Relaxed surfaces of Cu21Pd3Au10Ag2 (C2/m)

Miller indices refer to the conventional cell with roughly a = 7.7 Å, b = 7.7 Å, c = 16.6 Å, beta = 96.8°. A slab's termination, or an adsorbate's site, needn't be the most stable one. Unless it was free, the lattice is the bulk crystal's, which may come from another functional.

A (001) slab (2 Ag, 10 Au, 21 Cu and 3 Pd atoms), relaxed in PBEsol:
36
Lattice="5.4969 0 0 -0.0026 5.4969 0 0 0 28.4119" pbc="T T F"
Ag 0.004 0.004 7.167
Au 2.753 0.004 7.312
Au 0.002 2.753 7.312
Au 2.751 2.752 7.332
Cu 1.339 1.34 9.095
Cu 4.163 1.34 9.095
Cu 1.338 4.163 9.095
Cu 4.161 4.163 9.096
Cu 0.002 0.002 10.852
Au 2.751 0.002 10.865
Au 0.001 2.751 10.865
Pd 2.749 2.75 10.888
Cu 1.323 1.324 12.62
Cu 4.174 1.325 12.62
Cu 1.323 4.175 12.62
Cu 4.172 4.174 12.62
Cu 0 0 14.206
Cu 2.748 0 14.206
Cu -0.001 2.748 14.206
Pd 2.747 2.748 14.206
Cu 1.322 1.323 15.792
Cu 4.172 1.322 15.792
Cu 1.32 4.172 15.792
Cu 4.171 4.173 15.792
Pd 2.745 2.746 17.524
Au 5.494 2.746 17.547
Au 2.744 5.495 17.547
Cu 5.492 5.495 17.56
Cu 1.333 1.334 19.316
Cu 4.157 1.334 19.316
Cu 1.332 4.157 19.316
Cu 4.155 4.157 19.316
Au 2.743 2.745 21.08
Au 5.492 2.744 21.1
Au 2.742 5.493 21.1
Ag 5.49 5.493 21.245
